Relaxed structures: P3121 AlPO4(0001) on P63/m AcBr3(10-10)

2 cells of AlPO4(0001) on 1 of AcBr3(10-10), with [2-1-10] along [0001]; the film is strained by −3.8% and −4.6% in the plane and +2.1% along its normal. The learned potential PET-MAD placed the film on the substrate, for up to three pairs of terminations. DFT then relaxed up to 6 Å on each side of the interface, with the rest of the substrate held and the rest of the film rigid, and the same atoms of each slab alone.

The interface (6 Ac, 12 Al, 18 Br, 48 O and 12 P atoms), relaxed in r2SCAN+rVV10:
96
Lattice="4.706 0 0 0 8.0832 0 0 0 56" pbc="T T F"
Br 3.527 5.131 6.68
Br 3.53 1.901 8.105
Ac 1.177 4.107 8.515
Br 1.174 7.277 8.721
Br 3.533 4.882 10.513
Ac 3.524 0.008 10.706
Br 1.177 2.155 11.034
Br 1.177 6.784 12.423
Br 3.53 1.299 13.623
Br 3.53 5.933 15.099
Ac 1.177 0 15.357
Br 1.177 3.19 15.699
Br 3.53 0.852 17.348
Ac 3.53 4.042 17.69
Br 1.177 6.192 17.948
Br 1.177 2.743 19.424
Br 3.53 5.34 20.624
Br 3.524 1.667 21.925
Ac 1.171 3.786 22.272
Br 3.52 3.998 24.277
Br 1.208 6.504 24.551
Br 3.566 0.793 25.95
Br 1.16 3.553 26.643
Ac 3.518 5.916 26.819
Al 4.695 1.826 27.672
O 1.176 6.674 27.976
O 3.448 2.676 28.483
O 0.827 0.889 28.828
O 3.296 5.07 29.071
P 1.31 7.563 29.217
P 3.722 3.719 29.587
O 2.774 7.723 29.659
O 0.519 3.738 29.895
O 0.53 7.052 30.432
O 3.014 3.207 30.838
Al 3.646 7.251 31.13
Al 1.361 3.235 31.324
O 0.711 1.756 31.91
O 2.991 5.836 31.889
O 3.605 0.261 32.52
O 1.199 4.307 32.673
P 4.485 1.389 33.067
P 2.127 5.443 33.088
O 3.584 2.538 33.544
O 1.23 6.58 33.544
O 0.652 1.006 34.27
O 3.005 5.047 34.27
Al 3.632 3.585 34.939
Al 1.28 7.627 34.939
O 0.51 3.783 35.601
O 2.863 7.824 35.601
O 2.733 3.01 36.319
O 0.38 7.052 36.319
P 1.297 3.223 36.784
P 3.65 7.264 36.784
O 0.768 1.879 37.264
O 3.121 5.921 37.264
O 3.53 0.149 37.956
O 1.177 4.191 37.956
Al 4.516 1.394 38.638
Al 2.163 5.435 38.638
O 3.536 2.656 39.298
O 1.183 6.698 39.298
O 0.723 0.903 40.041
O 3.076 4.944 40.041
P 3.638 3.601 40.49
P 1.285 7.642 40.49
O 0.376 3.784 40.942
O 2.729 7.825 40.942
O 2.868 3.03 41.677
O 0.515 7.071 41.677
Al 1.28 3.242 42.333
Al 3.633 7.283 42.333
O 0.681 1.771 43.015
O 3.034 5.813 43.015
O 3.584 0.271 43.708
O 1.231 4.313 43.708
P 4.51 1.363 44.171
P 2.15 5.439 44.233
O 3.638 2.527 44.608
O 1.32 6.559 44.858
O 0.686 0.941 45.327
O 3.064 4.955 45.379
Al 3.718 3.498 46.017
Al 1.261 7.722 46.326
O 0.642 3.658 46.758
O 2.945 7.628 46.857
O 2.843 2.668 47.283
O 0.349 6.477 47.493
O 0.897 1.137 47.774
P 1.401 2.53 47.78
Al 1.198 4.97 48.023
O 2.862 5.468 48.105
P 3.539 6.89 48.071
O 1.19 3.453 49.007
O 3.64 7.543 49.366

The strained slab of P3121 AlPO4(0001) alone (12 Al, 48 O and 12 P atoms), relaxed in r2SCAN+rVV10:
72
Lattice="4.706 0 0 0 8.0832 0 0 0 34.56" pbc="T T F"
O 1.248 7.332 6.559
O 3.539 3.352 6.916
O 0.503 1.34 7.812
P 1.171 7.997 7.845
Al 3.543 1.835 7.892
P 3.745 4.276 8.141
O 3.239 5.668 8.154
O 2.697 0.327 8.407
O 0.478 4.142 8.64
O 0.591 7.269 9.073
O 2.981 3.144 9.162
Al 3.609 7.165 9.59
Al 1.353 3.313 9.902
O 0.716 1.853 10.55
O 3.054 5.866 10.604
O 3.654 0.265 11.046
O 1.259 4.306 11.293
P 4.489 1.375 11.683
P 2.145 5.455 11.743
O 3.575 2.52 12.186
O 1.222 6.561 12.186
O 0.644 0.987 12.912
O 2.997 5.029 12.912
Al 3.624 3.566 13.581
Al 1.271 7.608 13.581
O 0.502 3.764 14.244
O 2.855 7.806 14.244
O 2.724 2.992 14.962
O 0.372 7.033 14.962
P 1.288 3.204 15.426
P 3.641 7.245 15.426
O 0.759 1.861 15.906
O 3.112 5.902 15.906
O 3.521 0.13 16.599
O 1.168 4.172 16.599
Al 4.507 1.375 17.28
Al 2.154 5.416 17.28
O 3.527 2.637 17.941
O 1.174 6.679 17.941
O 0.715 0.884 18.683
O 3.068 4.926 18.683
P 3.63 3.582 19.133
P 1.277 7.624 19.133
O 0.368 3.765 19.584
O 2.721 7.807 19.584
O 2.86 3.011 20.319
O 0.506 7.053 20.319
Al 1.272 3.223 20.975
Al 3.625 7.264 20.975
O 0.673 1.753 21.658
O 3.026 5.794 21.658
O 3.576 0.252 22.35
O 1.223 4.294 22.35
P 4.502 1.344 22.813
P 2.142 5.42 22.875
O 3.63 2.508 23.251
O 1.311 6.541 23.501
O 0.678 0.922 23.97
O 3.055 4.936 24.021
Al 3.71 3.479 24.66
Al 1.253 7.703 24.969
O 0.634 3.639 25.4
O 2.937 7.609 25.5
O 2.835 2.649 25.926
O 0.341 6.458 26.136
O 0.889 1.119 26.417
P 1.392 2.512 26.422
Al 1.189 4.952 26.666
O 2.854 5.449 26.748
P 3.531 6.871 26.713
O 1.181 3.434 27.65
O 3.631 7.524 28.008
